Relaxed structures from a DFT study of the CsCl-type NiAl(110) / about 10 Å of melt-quenched W2N / CsCl-type NiAl(110) junction

They can include metastable forms and reference structures, such as a clean host or a free molecule. Learned potentials proposed many of the starting structures, and made any amorphous part.

The stack (80 Al, 24 N, 80 Ni and 48 W atoms), relaxed in r2SCAN under constraints:
232
Lattice="9.9204 0 0 3.3068 9.353 0 0 0 42" pbc="T T F"
Ni 1.653 1.169 6.5
Al 4.133 1.169 6.5
Ni 6.614 1.169 6.5
Al 9.094 1.169 6.5
Al 2.48 3.507 6.5
Ni 4.96 3.507 6.5
Al 7.44 3.507 6.5
Ni 9.92 3.507 6.5
Ni 3.307 5.846 6.5
Al 5.787 5.846 6.5
Ni 8.267 5.846 6.5
Al 10.747 5.846 6.5
Al 4.133 8.184 6.5
Ni 6.614 8.184 6.5
Al 9.094 8.184 6.5
Ni 11.574 8.184 6.5
Ni 0 0 8.525
Al 2.48 0 8.525
Ni 4.96 0 8.525
Al 7.44 0 8.525
Al 0.827 2.338 8.525
Ni 3.307 2.338 8.525
Al 5.787 2.338 8.525
Ni 8.267 2.338 8.525
Ni 1.653 4.676 8.525
Al 4.133 4.676 8.525
Ni 6.614 4.676 8.525
Al 9.094 4.676 8.525
Al 2.48 7.015 8.525
Ni 4.96 7.015 8.525
Al 7.44 7.015 8.525
Ni 9.92 7.015 8.525
Ni 1.652 1.161 10.477
Al 4.131 1.202 10.541
Al 9.1 1.155 10.549
Al 7.454 3.501 10.534
Ni 9.943 3.505 10.482
Ni 8.263 5.849 10.515
Al 10.774 5.841 10.55
Ni 6.605 8.193 10.502
Al 9.094 8.191 10.511
Ni 6.621 1.177 10.572
Al 2.512 3.523 10.568
Ni 4.987 3.517 10.616
Ni 3.305 5.847 10.599
Al 5.771 5.856 10.577
Al 4.116 8.181 10.577
Ni 11.546 8.185 10.568
Ni 4.965 0.007 12.467
Al 0.896 2.354 12.456
Ni 8.36 2.369 12.55
Al 9.156 4.691 12.481
Al 7.373 7.042 12.512
Ni 9.9 7.04 12.519
Al 5.8 9.317 12.505
Ni 9.926 0.04 12.643
Al 7.442 0.06 12.632
Ni 6.675 4.634 12.563
Al 12.349 7.102 12.608
Al 5.868 2.327 12.667
Ni 3.344 2.377 12.653
Ni 1.75 4.708 12.673
Al 4.203 4.681 12.656
Ni 4.88 7.052 12.705
Ni 8.26 5.873 14.344
Ni 1.678 1.143 14.354
Al 4.144 1.072 14.441
Ni 10.097 3.577 14.372
Al 8.997 8.147 14.426
Al 9.14 1.275 14.631
Al 7.647 3.559 14.64
Al 5.809 5.833 14.568
Ni 3.237 6.04 14.553
Al 10.657 5.972 14.635
Ni 11.493 8.373 14.707
Al 2.775 3.668 14.773
Ni 6.565 8.062 14.769
Ni 5.174 3.156 14.855
Al 4.036 8.272 14.854
Ni 6.555 1.016 15.008
N 3.067 0.351 15.945
N 1.393 2.998 15.926
N 5.912 4.673 16.03
N 3.186 5.104 16.293
N 10.542 6.258 16.482
W 9.482 3.403 16.787
W 1.333 1.18 16.868
W 7.61 5.998 16.861
N 3.755 8.618 16.915
N 6.476 0.997 16.951
W 2.474 6.906 16.959
W 9.719 8.184 16.965
W 6.581 3.135 17.133
W 8.543 0.561 17.212
W 4.403 1.394 17.159
W 6.192 8.113 17.409
W 4.833 5.29 17.646
W 2.474 3.687 17.661
N 8.212 2.454 18.292
N 6.87 4.833 18.383
W 10.248 5.595 18.367
N 5 7.037 18.74
W 10.135 2.278 19.033
W 3.703 8.725 18.994
N 4.77 1.283 19.153
W 8.112 8.547 19.167
W 2.728 1.121 19.439
W 6.817 1.257 19.361
W 3.038 6.021 19.44
W 10.86 8.047 19.378
W 4.56 3.308 19.501
W 8.455 4.32 19.678
W 6.63 6.345 19.79
W 1.789 3.912 20.334
N 2.809 7.724 20.598
N 4.96 9.123 20.584
N 9.64 3.069 20.942
N 5.562 4.157 21.039
W 8.99 6.625 20.97
N 7.295 1.639 21.236
W 8.603 0.059 21.466
W 0.871 1.389 21.547
N 5.799 6.736 21.474
W 6.726 8.635 21.489
W 11.577 6.522 21.855
W 9.431 9.163 21.923
W 3.894 4.738 22.034
W 3.065 2.28 22.311
W 5.741 2.506 22.309
W 6.867 5.041 22.308
W 4.298 7.952 22.273
N 4.434 0.811 22.432
W 9.986 4.578 22.384
N 8.218 7.57 22.629
W 8.454 2.544 22.771
N 11.123 8.37 23.028
N 3.328 6.37 23.225
W 1.51 0.292 24.093
W 9.682 7.301 24.137
N 6.758 5.258 24.328
W 10.816 2.885 24.381
W 11.752 5.427 24.423
W 7.092 7.248 24.372
W 7.519 0.636 24.48
W 4.841 0.841 24.453
N 9.29 1.617 24.47
W 3.662 3.266 24.585
W 8.745 4.88 24.645
W 4.761 5.77 24.56
W 12.635 8.003 24.569
W 6.351 3.34 24.674
N 6.528 9.058 24.77
Al 9.187 1.903 26.484
Ni 1.808 1.89 26.63
Al 10.828 6.584 26.636
Al 9.274 8.855 26.591
Ni 6.737 1.806 26.724
Ni 10.077 4.186 26.691
Ni 3.369 6.559 26.675
Ni 8.387 6.627 26.668
Al 4.214 8.893 26.716
Ni 6.791 9.015 26.65
Al 4.295 1.984 26.848
Al 2.559 4.247 26.781
Ni 5.029 4.301 26.818
Al 5.907 6.603 26.846
Ni 11.697 8.934 26.794
Al 7.562 4.2 26.916
Ni 5.112 0.697 28.726
Al 2.618 0.761 28.724
Ni 10.054 0.767 28.705
Al 10.898 3.062 28.732
Al 9.22 5.407 28.732
Ni 11.67 5.424 28.742
Ni 10.037 7.737 28.691
Al 7.568 7.761 28.73
Al 7.576 0.725 28.776
Ni 8.465 3.014 28.768
Ni 3.448 3.12 28.801
Al 5.937 3.062 28.792
Ni 6.733 5.428 28.806
Al 4.242 5.463 28.796
Ni 5.08 7.819 28.763
Al 12.524 7.751 28.76
Ni 1.808 1.924 30.769
Al 4.285 1.907 30.775
Ni 6.765 1.896 30.806
Al 9.247 1.898 30.783
Al 7.585 4.236 30.778
Al 2.609 4.267 30.79
Ni 5.097 4.255 30.802
Ni 10.062 4.252 30.781
Ni 3.42 6.61 30.811
Al 5.913 6.608 30.787
Ni 8.397 6.582 30.771
Al 10.866 6.591 30.769
Al 4.265 8.948 30.772
Ni 6.757 8.943 30.771
Al 9.229 8.913 30.77
Ni 11.701 8.915 30.806
Al 2.616 0.744 32.802
Ni 5.096 0.744 32.802
Al 7.576 0.744 32.802
Ni 10.056 0.744 32.802
Ni 3.443 3.082 32.802
Al 5.923 3.082 32.802
Ni 8.403 3.082 32.802
Al 10.883 3.082 32.802
Al 4.269 5.421 32.802
Ni 6.749 5.421 32.802
Al 9.23 5.421 32.802
Ni 11.71 5.421 32.802
Ni 5.096 7.759 32.802
Al 7.576 7.759 32.802
Ni 10.056 7.759 32.802
Al 12.536 7.759 32.802
Ni 1.789 1.913 34.827
Al 4.269 1.913 34.827
Ni 6.749 1.913 34.827
Al 9.23 1.913 34.827
Al 2.616 4.252 34.827
Ni 5.096 4.252 34.827
Al 7.576 4.252 34.827
Ni 10.056 4.252 34.827
Ni 3.443 6.59 34.827
Al 5.923 6.59 34.827
Ni 8.403 6.59 34.827
Al 10.883 6.59 34.827
Al 4.269 8.928 34.827
Ni 6.749 8.928 34.827
Al 9.23 8.928 34.827
Ni 11.71 8.928 34.827

The stack (80 Al, 24 N, 80 Ni and 48 W atoms), relaxed in r2SCAN under constraints:
232
Lattice="9.9204 0 0 3.3068 9.353 0 0 0 42" pbc="T T F"
Ni 1.653 1.169 6.5
Al 4.133 1.169 6.5
Ni 6.614 1.169 6.5
Al 9.094 1.169 6.5
Al 2.48 3.507 6.5
Ni 4.96 3.507 6.5
Al 7.44 3.507 6.5
Ni 9.92 3.507 6.5
Ni 3.307 5.846 6.5
Al 5.787 5.846 6.5
Ni 8.267 5.846 6.5
Al 10.747 5.846 6.5
Al 4.133 8.184 6.5
Ni 6.614 8.184 6.5
Al 9.094 8.184 6.5
Ni 11.574 8.184 6.5
Ni 0 0 8.525
Al 2.48 0 8.525
Ni 4.96 0 8.525
Al 7.44 0 8.525
Al 0.827 2.338 8.525
Ni 3.307 2.338 8.525
Al 5.787 2.338 8.525
Ni 8.267 2.338 8.525
Ni 1.653 4.676 8.525
Al 4.133 4.676 8.525
Ni 6.614 4.676 8.525
Al 9.094 4.676 8.525
Al 2.48 7.015 8.525
Ni 4.96 7.015 8.525
Al 7.44 7.015 8.525
Ni 9.92 7.015 8.525
Ni 6.61 1.161 10.537
Al 9.102 1.167 10.544
Ni 4.977 3.499 10.517
Al 7.436 3.515 10.535
Al 5.786 5.846 10.535
Ni 8.27 5.843 10.547
Ni 3.303 5.858 10.504
Al 4.131 8.191 10.548
Ni 6.602 8.174 10.528
Al 9.091 8.188 10.544
Ni 1.666 1.172 10.553
Al 4.129 1.171 10.568
Al 2.484 3.497 10.557
Ni 9.919 3.508 10.589
Al 10.751 5.844 10.554
Ni 11.58 8.198 10.558
Ni 8.232 2.335 12.509
Al 4.124 4.669 12.473
Ni 9.914 7.029 12.549
Al 5.813 9.316 12.548
Ni 0.02 0.021 12.593
Al 7.449 0.001 12.613
Al 5.781 2.3 12.564
Al 10.737 2.361 12.603
Ni 1.656 4.653 12.574
Ni 6.607 4.691 12.567
Al 9.106 4.663 12.611
Al 2.491 7.036 12.568
Ni 4.954 7.01 12.576
Al 7.42 7.045 12.552
Ni 8.27 9.336 12.598
Ni 3.276 2.327 12.686
Ni 4.808 3.487 14.424
Ni 1.627 0.994 14.487
Al 9.159 1.362 14.546
Ni 3.361 5.685 14.49
Ni 8.17 5.877 14.455
Al 10.932 5.936 14.505
Al 7.326 3.503 14.556
Al 5.783 5.866 14.642
Al 9.127 8.196 14.628
Al 4.199 1.107 14.655
Ni 6.767 1.163 14.705
Al 4.122 8.034 14.663
Ni 6.604 8.199 14.675
Ni 11.606 8.3 14.703
Al 2.328 3.362 14.778
Ni 9.732 3.928 15.046
N 5.801 3.969 15.923
W 9.518 6.381 16.595
W 9.871 0.132 16.725
N 2.726 3.115 16.717
W 2.416 0.988 16.838
N 9.153 4.352 16.814
W 4.074 4.737 16.79
W 2.459 6.858 16.868
W 5.769 2.257 16.962
W 8.48 2.424 17.001
W 7.166 4.962 17.031
W 5.471 7.35 17.063
W 7.879 8.849 17.05
W 10.534 9.161 17.084
W 11.053 4.204 17.402
N 7.657 6.913 17.401
N 10.692 7.377 18
N 4.125 1.226 18.055
N 5.469 5.553 18.129
N 2.73 5.181 18.278
W 3.191 2.89 18.758
W 0.77 1.74 18.896
N 8.801 2.578 18.945
W 4.035 8.418 18.964
N 10.096 5.063 19.167
W 8.84 6.903 19.227
W 5.722 3.884 19.309
W 8.166 0.753 19.437
W 5.634 0.815 19.472
W 11.784 6.433 19.6
W 6.418 9.178 19.626
W 6.255 6.569 19.79
W 8.143 4.27 19.937
N 12.37 8.318 20.25
N 4.735 2.544 20.438
W 10.984 3.846 20.477
N 9.948 1.508 20.833
N 10.086 6.968 20.908
W 3.585 4.192 21.299
W 3.8 7.154 21.453
W 9.426 8.762 21.546
W 6.679 2.409 21.637
W 1.578 0.73 21.824
W 8.471 6.046 21.911
W 4.126 1.369 21.978
W 5.944 5.107 21.972
W 8.735 0.181 22.072
W 9.349 2.945 22.225
W 11.305 5.834 22.198
W 6.584 7.98 22.345
N 5.073 6.716 23.086
W 2.029 3.077 23.206
N 8.077 9.115 23.264
N 9.861 6.662 23.451
W 6.509 0.858 23.888
W 4.746 3.221 23.949
W 7.574 3.711 24.034
W 3.438 5.625 23.967
W 11.43 8.001 24.013
W 4.169 8.297 24.083
N 10.125 3.232 24.255
W 3.274 0.81 24.505
W 9.476 1.348 24.455
W 10.409 5.138 24.628
W 6.297 6.021 24.601
W 8.403 7.493 24.603
N 7.667 1.997 25.042
N 2.977 2.709 24.987
N 8.316 5.273 25.045
N 5.112 1.454 25.213
N 1.261 0.511 25.28
N 2.286 5.267 25.582
Ni 13 9.011 26.478
Al 3.789 4.541 26.623
Ni 4.696 6.864 26.583
Al 10.59 9.222 26.564
Ni 8.062 9.343 26.631
Al 12.091 6.879 26.678
Ni 8.072 2.277 26.829
Al 5.558 2.355 26.806
Ni 6.142 4.678 26.84
Ni 9.663 7.064 26.834
Al 10.478 2.225 26.862
Ni 2.913 2.3 26.889
Al 8.714 4.703 26.865
Al 7.134 7.06 26.916
Al 5.544 9.22 26.862
Ni 11.183 4.538 27.039
Ni 6.401 1.037 28.646
Al 3.836 8.077 28.711
Ni 11.292 8.087 28.735
Al 8.85 1.041 28.75
Ni 1.426 1.057 28.835
Al 3.897 1.096 28.787
Al 7.127 3.439 28.785
Ni 9.591 3.429 28.785
Ni 4.63 3.462 28.758
Ni 2.986 5.764 28.764
Al 5.428 5.808 28.797
Ni 7.9 5.814 28.841
Al 8.797 8.141 28.806
Al 2.183 3.407 28.895
Al 10.398 5.813 28.863
Ni 6.298 8.123 28.915
Ni 3.046 2.259 30.848
Al 5.512 2.252 30.783
Ni 7.978 2.256 30.795
Al 10.447 2.255 30.826
Al 3.824 4.607 30.825
Ni 6.294 4.594 30.805
Al 8.776 4.597 30.829
Ni 4.631 6.948 30.821
Al 12.089 6.943 30.81
Ni 7.973 9.279 30.834
Al 10.458 9.28 30.792
Ni 12.93 9.262 30.774
Ni 11.255 4.611 30.851
Al 7.125 6.937 30.863
Ni 9.597 6.947 30.866
Al 5.483 9.286 30.863
Ni 1.352 1.096 32.846
Al 3.832 1.096 32.846
Ni 6.312 1.096 32.846
Al 8.792 1.096 32.846
Al 2.179 3.434 32.846
Ni 4.659 3.434 32.846
Al 7.139 3.434 32.846
Ni 9.619 3.434 32.846
Ni 3.006 5.772 32.846
Al 5.486 5.772 32.846
Ni 7.966 5.772 32.846
Al 10.446 5.772 32.846
Al 3.832 8.11 32.846
Ni 6.312 8.11 32.846
Al 8.792 8.11 32.846
Ni 11.273 8.11 32.846
Ni 3.006 2.265 34.871
Al 5.486 2.265 34.871
Ni 7.966 2.265 34.871
Al 10.446 2.265 34.871
Al 3.832 4.603 34.871
Ni 6.312 4.603 34.871
Al 8.792 4.603 34.871
Ni 11.273 4.603 34.871
Ni 4.659 6.941 34.871
Al 7.139 6.941 34.871
Ni 9.619 6.941 34.871
Al 12.099 6.941 34.871
Al 5.486 9.28 34.871
Ni 7.966 9.28 34.871
Al 10.446 9.28 34.871
Ni 12.926 9.28 34.871

The stack (80 Al, 24 N, 80 Ni and 48 W atoms), relaxed in r2SCAN under constraints:
232
Lattice="9.9204 0 0 3.3068 9.353 0 0 0 42" pbc="T T F"
Ni 1.653 1.169 6.5
Al 4.133 1.169 6.5
Ni 6.614 1.169 6.5
Al 9.094 1.169 6.5
Al 2.48 3.507 6.5
Ni 4.96 3.507 6.5
Al 7.44 3.507 6.5
Ni 9.92 3.507 6.5
Ni 3.307 5.846 6.5
Al 5.787 5.846 6.5
Ni 8.267 5.846 6.5
Al 10.747 5.846 6.5
Al 4.133 8.184 6.5
Ni 6.614 8.184 6.5
Al 9.094 8.184 6.5
Ni 11.574 8.184 6.5
Ni 0 0 8.525
Al 2.48 0 8.525
Ni 4.96 0 8.525
Al 7.44 0 8.525
Al 0.827 2.338 8.525
Ni 3.307 2.338 8.525
Al 5.787 2.338 8.525
Ni 8.267 2.338 8.525
Ni 1.653 4.676 8.525
Al 4.133 4.676 8.525
Ni 6.614 4.676 8.525
Al 9.094 4.676 8.525
Al 2.48 7.015 8.525
Ni 4.96 7.015 8.525
Al 7.44 7.015 8.525
Ni 9.92 7.015 8.525
Ni 6.594 1.176 10.549
Al 2.491 3.483 10.524
Ni 4.993 3.486 10.459
Ni 3.338 5.845 10.5
Al 10.759 5.838 10.526
Al 5.823 5.856 10.533
Ni 11.544 8.206 10.523
Ni 1.62 1.183 10.6
Al 4.101 1.181 10.565
Al 9.083 1.177 10.584
Al 7.462 3.511 10.569
Ni 9.951 3.503 10.574
Ni 8.294 5.84 10.552
Al 4.133 8.202 10.559
Ni 6.596 8.201 10.555
Al 9.078 8.2 10.566
Al 4.233 4.599 12.42
Al 2.5 7.041 12.449
Al 5.742 2.391 12.542
Ni 1.743 4.649 12.497
Al 2.415 0.014 12.623
Al 7.41 0.011 12.597
Ni 4.888 0.095 12.604
Ni 8.222 2.333 12.635
Ni 3.244 2.399 12.645
Al 9.136 4.642 12.616
Ni 6.649 4.734 12.599
Ni 5.02 6.989 12.578
Al 7.479 7.038 12.558
Ni 9.971 6.974 12.55
Ni 13.2 9.349 12.644
Al 10.7 2.353 12.702
Ni 3.42 5.752 14.173
Al 7.356 3.521 14.542
Al 10.857 5.75 14.499
Ni 11.694 8.032 14.522
Al 9.144 8.262 14.483
Al 3.871 1.2 14.616
Ni 6.352 1.308 14.581
Ni 8.399 5.941 14.591
Ni 6.681 8.14 14.556
Al 8.94 1.069 14.662
Ni 4.816 3.569 14.666
Al 4.22 8.06 14.735
Ni 1.418 1.144 14.81
Ni 9.767 3.402 14.886
Al 2.341 3.48 14.922
Al 5.84 5.807 14.853
N 5.663 2.337 16.203
W 3.227 5.88 16.486
W 10.285 7.305 16.645
W 8.173 4.625 16.738
W 2.455 0.142 16.835
W 5.19 0.365 16.791
W 7.579 7.301 16.766
W 7.692 1.864 16.91
W 12.705 8.783 16.932
W 10.763 4.709 16.978
W 5.625 4.026 17.288
N 10.667 9.232 17.424
W 10.34 2.168 17.466
N 6.84 5.819 17.975
W 5.024 7.198 18.04
N 2.382 1.529 18.208
W 2.96 3.628 18.165
N 5.159 0.841 18.712
W 12.018 6.536 18.765
N 3.355 8.267 18.813
W 8.92 5.872 18.903
W 9.54 8.425 19.02
W 8.048 3.053 19.199
N 4.666 4.187 19.169
W 6.814 9.155 19.384
N 9.976 2.075 19.511
W 8.652 0.296 19.556
W 10.646 4.125 19.748
W 5.103 2.366 19.918
W 6.215 5.248 19.893
N 6.118 7.302 19.983
W 2.313 2.053 20.247
W 4.09 7.57 20.611
W 3.371 4.915 20.668
N 10.442 8.744 20.758
W 10.765 6.64 21.101
N 13.095 9.29 21.337
W 8.459 4.937 21.532
W 9.677 2 21.564
N 8.554 7.066 21.609
W 6.876 2.407 21.738
W 8.575 9.188 21.764
W 6.504 7.283 22.046
W 2.021 0.379 22.145
W 3.843 2.424 22.476
W 5.61 4.605 22.516
W 11.348 9.031 22.545
W 11.304 4.178 22.553
N 3.509 4.542 22.716
N 9.298 3.546 22.778
N 6.492 0.943 23.074
N 0.72 1.424 23.301
W 2.903 6.524 23.276
N 7.408 5.444 23.356
N 5.098 6.568 23.437
W 9.149 6.964 23.536
N 12.822 8.408 23.886
W 7.438 9.319 24.289
N 4.119 1.998 24.477
W 8.878 4.284 24.503
W 6.14 2.321 24.593
W 5.14 8.212 24.609
W 2.006 1.901 24.703
W 9.302 0.837 24.756
W 3.673 4.079 24.777
W 6.043 5.44 24.987
W 11.185 5.375 25.083
W 11.071 8.074 25.053
N 8.982 8.212 25.109
N 9.92 2.672 25.418
N 7.413 0.875 25.613
N 7.25 3.682 25.617
Ni 3.577 6.492 26.005
Ni 8.88 6.598 26.159
Al 5.848 0.03 26.736
Ni 3.233 0.13 26.888
Al 4.238 2.383 27.027
Al 5.891 7.107 27.014
Al 4.14 9.255 26.985
Ni 8.354 0.122 27.236
Ni 1.843 2.439 27.181
Al 9.284 2.414 27.206
Ni 6.743 2.486 27.163
Ni 5.02 4.674 27.222
Al 7.584 4.836 27.193
Al 2.62 4.686 27.299
Ni 10.054 4.719 27.312
Al 11.12 6.948 27.338
Ni 5.158 1.138 28.885
Al 7.589 8.239 28.948
Ni 10.123 1.142 29.069
Al 2.671 1.214 29.083
Ni 8.397 3.633 29.124
Al 4.216 5.956 29.107
Al 9.196 5.983 29.126
Ni 5.156 8.255 29.108
Ni 10.062 8.325 29.054
Al 7.595 1.285 29.187
Al 5.929 3.548 29.179
Al 10.903 3.538 29.211
Ni 3.504 3.556 29.209
Ni 6.653 5.944 29.158
Al 12.562 8.247 29.175
Ni 11.68 5.9 29.343
Ni 3.47 0.045 31.13
Al 5.936 0.102 31.112
Al 4.329 2.364 31.14
Al 9.28 2.409 31.145
Ni 8.383 7.143 31.103
Al 0.991 0.061 31.153
Ni 8.424 0.093 31.19
Ni 1.853 2.366 31.153
Ni 6.826 2.448 31.199
Al 2.64 4.712 31.212
Ni 5.109 4.742 31.172
Al 7.589 4.781 31.162
Ni 10.061 4.772 31.175
Ni 3.434 7.075 31.169
Al 5.916 7.095 31.167
Al 10.854 7.136 31.187
Al 2.63 1.242 33.182
Ni 5.11 1.242 33.182
Al 7.59 1.242 33.182
Ni 10.07 1.242 33.182
Ni 3.456 3.581 33.182
Al 5.937 3.581 33.182
Ni 8.417 3.581 33.182
Al 10.897 3.581 33.182
Al 4.283 5.919 33.182
Ni 6.763 5.919 33.182
Al 9.243 5.919 33.182
Ni 11.723 5.919 33.182
Ni 5.11 8.257 33.182
Al 7.59 8.257 33.182
Ni 10.07 8.257 33.182
Al 12.55 8.257 33.182
Al 0.976 0.073 35.207
Ni 3.456 0.073 35.207
Al 5.937 0.073 35.207
Ni 8.417 0.073 35.207
Ni 1.803 2.412 35.207
Al 4.283 2.412 35.207
Ni 6.763 2.412 35.207
Al 9.243 2.412 35.207
Al 2.63 4.75 35.207
Ni 5.11 4.75 35.207
Al 7.59 4.75 35.207
Ni 10.07 4.75 35.207
Ni 3.456 7.088 35.207
Al 5.937 7.088 35.207
Ni 8.417 7.088 35.207
Al 10.897 7.088 35.207

One of the parted halves (40 Al and 40 Ni atoms), relaxed in r2SCAN with the first 32 atoms held:
80
Lattice="9.9204 0 0 3.3068 9.353 0 0 0 42" pbc="T T F"
Ni 1.653 1.169 6.5
Al 4.133 1.169 6.5
Ni 6.614 1.169 6.5
Al 9.094 1.169 6.5
Al 2.48 3.507 6.5
Ni 4.96 3.507 6.5
Al 7.44 3.507 6.5
Ni 9.92 3.507 6.5
Ni 3.307 5.846 6.5
Al 5.787 5.846 6.5
Ni 8.267 5.846 6.5
Al 10.747 5.846 6.5
Al 4.133 8.184 6.5
Ni 6.614 8.184 6.5
Al 9.094 8.184 6.5
Ni 11.574 8.184 6.5
Ni 0 0 8.525
Al 2.48 0 8.525
Ni 4.96 0 8.525
Al 7.44 0 8.525
Al 0.827 2.338 8.525
Ni 3.307 2.338 8.525
Al 5.787 2.338 8.525
Ni 8.267 2.338 8.525
Ni 1.653 4.676 8.525
Al 4.133 4.676 8.525
Ni 6.614 4.676 8.525
Al 9.094 4.676 8.525
Al 2.48 7.015 8.525
Ni 4.96 7.015 8.525
Al 7.44 7.015 8.525
Ni 9.92 7.015 8.525
Al 4.134 1.169 10.541
Al 9.094 1.169 10.541
Al 2.48 3.507 10.541
Al 7.441 3.507 10.541
Al 5.787 5.846 10.541
Al 10.747 5.846 10.541
Al 4.134 8.184 10.541
Al 9.094 8.184 10.541
Ni 1.654 1.169 10.552
Ni 6.614 1.169 10.551
Ni 4.96 3.508 10.551
Ni 9.921 3.508 10.551
Ni 3.307 5.846 10.552
Ni 8.267 5.846 10.552
Ni 6.614 8.184 10.552
Ni 11.574 8.184 10.551
Ni 0 0.001 12.547
Ni 4.96 0 12.547
Ni 3.307 2.338 12.547
Ni 8.267 2.339 12.546
Ni 1.654 4.677 12.547
Ni 6.615 4.676 12.546
Ni 4.961 7.015 12.547
Ni 9.92 7.015 12.547
Al 2.48 0 12.578
Al 7.44 0 12.577
Al 0.827 2.339 12.578
Al 5.787 2.338 12.577
Al 4.134 4.676 12.578
Al 9.094 4.677 12.578
Al 2.48 7.015 12.578
Al 7.44 7.015 12.578
Ni 1.653 1.169 14.49
Ni 6.613 1.17 14.489
Ni 4.961 3.506 14.489
Ni 9.92 3.508 14.49
Ni 3.306 5.846 14.49
Ni 8.267 5.845 14.49
Ni 6.614 8.183 14.491
Ni 11.573 8.185 14.49
Al 4.133 1.169 14.668
Al 9.094 1.17 14.668
Al 2.48 3.507 14.668
Al 7.441 3.507 14.668
Al 5.787 5.845 14.667
Al 10.747 5.846 14.668
Al 4.133 8.184 14.667
Al 9.094 8.184 14.668

One of the parted halves (40 Al, 24 N, 40 Ni and 48 W atoms), relaxed in r2SCAN with the first 32 atoms held:
152
Lattice="9.9204 0 0 3.3068 9.353 0 0 0 42" pbc="T T F"
Al 2.616 0.744 32.802
Ni 5.096 0.744 32.802
Al 7.576 0.744 32.802
Ni 10.056 0.744 32.802
Ni 3.443 3.082 32.802
Al 5.923 3.082 32.802
Ni 8.403 3.082 32.802
Al 10.883 3.082 32.802
Al 4.269 5.421 32.802
Ni 6.749 5.421 32.802
Al 9.23 5.421 32.802
Ni 11.71 5.421 32.802
Ni 5.096 7.759 32.802
Al 7.576 7.759 32.802
Ni 10.056 7.759 32.802
Al 12.536 7.759 32.802
Ni 1.789 1.913 34.827
Al 4.269 1.913 34.827
Ni 6.749 1.913 34.827
Al 9.23 1.913 34.827
Al 2.616 4.252 34.827
Ni 5.096 4.252 34.827
Al 7.576 4.252 34.827
Ni 10.056 4.252 34.827
Ni 3.443 6.59 34.827
Al 5.923 6.59 34.827
Ni 8.403 6.59 34.827
Al 10.883 6.59 34.827
Al 4.269 8.928 34.827
Ni 6.749 8.928 34.827
Al 9.23 8.928 34.827
Ni 11.71 8.928 34.827
N 2.873 0.006 16.086
N 1.109 2.745 16.07
N 6.177 4.547 16.095
N 3.13 5.148 16.258
N 6.289 0.899 16.455
N 9.343 6.224 16.531
W 1.36 0.994 16.837
N 3.317 8.708 16.787
W 9.409 3.255 16.971
W 7.547 5.638 17.017
W 2.482 6.796 16.99
W 9.403 8.141 16.978
W 8.264 0.446 17.144
W 4.346 0.995 17.078
W 6.503 2.909 17.069
W 4.751 5.244 17.411
W 6.288 7.899 17.449
W 2.225 3.78 17.509
N 7.972 2.16 18.188
W 10.264 5.582 18.234
N 6.894 4.597 18.589
N 4.941 6.936 18.621
W 3.591 8.672 18.908
N 4.616 1.356 19.035
W 9.819 2.005 19.103
W 10.7 8.141 19.167
W 8.072 8.677 19.233
W 2.576 1.164 19.342
W 4.506 3.373 19.386
W 3.009 6.04 19.363
W 6.683 1.446 19.567
W 8.559 4.4 19.748
W 6.57 6.297 19.776
W 1.748 3.84 20.202
N 4.957 9.149 20.516
N 2.971 7.634 20.627
N 9.717 3.09 20.894
N 5.343 4.429 20.918
W 8.963 6.639 20.966
W 8.653 0.07 21.19
N 7.326 1.599 21.46
N 5.842 6.865 21.474
W 6.726 8.735 21.493
W 0.884 1.366 21.607
W 11.457 6.707 21.799
W 9.497 9.151 21.949
W 5.743 2.718 22
W 3.669 4.773 21.977
W 4.28 7.906 22.214
W 3.095 2.282 22.294
W 6.782 5.07 22.28
N 4.528 0.874 22.393
W 10.029 4.55 22.389
N 8.176 7.594 22.626
W 8.477 2.49 22.911
N 11.25 8.524 23.01
N 3.246 6.431 23.234
W 1.537 0.308 24.096
W 9.713 7.358 24.099
N 6.755 5.247 24.302
W 4.87 0.887 24.402
W 10.892 2.869 24.388
W 11.726 5.46 24.39
W 7.124 7.24 24.395
N 9.397 1.443 24.488
W 4.762 5.784 24.524
W 7.512 0.607 24.606
W 3.683 3.305 24.551
W 6.42 3.287 24.62
W 8.76 4.891 24.625
W 12.695 8.053 24.599
N 6.576 9.065 24.752
Al 9.223 1.916 26.478
Ni 1.852 1.894 26.64
Al 10.837 6.618 26.621
Al 9.272 8.865 26.612
Ni 6.815 9.027 26.636
Ni 10.075 4.215 26.671
Ni 3.369 6.558 26.668
Ni 8.391 6.629 26.656
Al 4.241 8.897 26.744
Ni 6.768 1.816 26.776
Al 4.319 1.995 26.824
Al 2.563 4.255 26.756
Ni 5.043 4.302 26.783
Al 5.901 6.605 26.828
Al 7.558 4.197 26.888
Ni 11.709 8.953 26.867
Ni 5.114 0.708 28.727
Al 2.627 0.758 28.721
Ni 10.059 0.769 28.719
Al 10.899 3.067 28.717
Al 9.226 5.412 28.72
Ni 11.677 5.426 28.726
Ni 10.046 7.738 28.701
Al 7.577 7.764 28.721
Al 7.578 0.736 28.808
Ni 8.462 3.031 28.77
Ni 3.446 3.117 28.781
Al 5.936 3.075 28.791
Ni 6.741 5.433 28.794
Al 4.25 5.454 28.78
Al 12.541 7.742 28.773
Ni 5.098 7.807 28.777
Ni 1.803 1.923 30.762
Al 4.28 1.911 30.772
Ni 6.757 1.905 30.815
Al 9.245 1.903 30.786
Al 7.584 4.242 30.777
Al 2.609 4.265 30.781
Ni 5.093 4.256 30.798
Ni 10.06 4.251 30.773
Ni 3.428 6.602 30.81
Al 5.92 6.603 30.788
Ni 8.405 6.585 30.763
Al 10.872 6.587 30.768
Al 4.269 8.946 30.775
Ni 6.758 8.942 30.766
Al 9.23 8.916 30.772
Ni 11.707 8.913 30.813
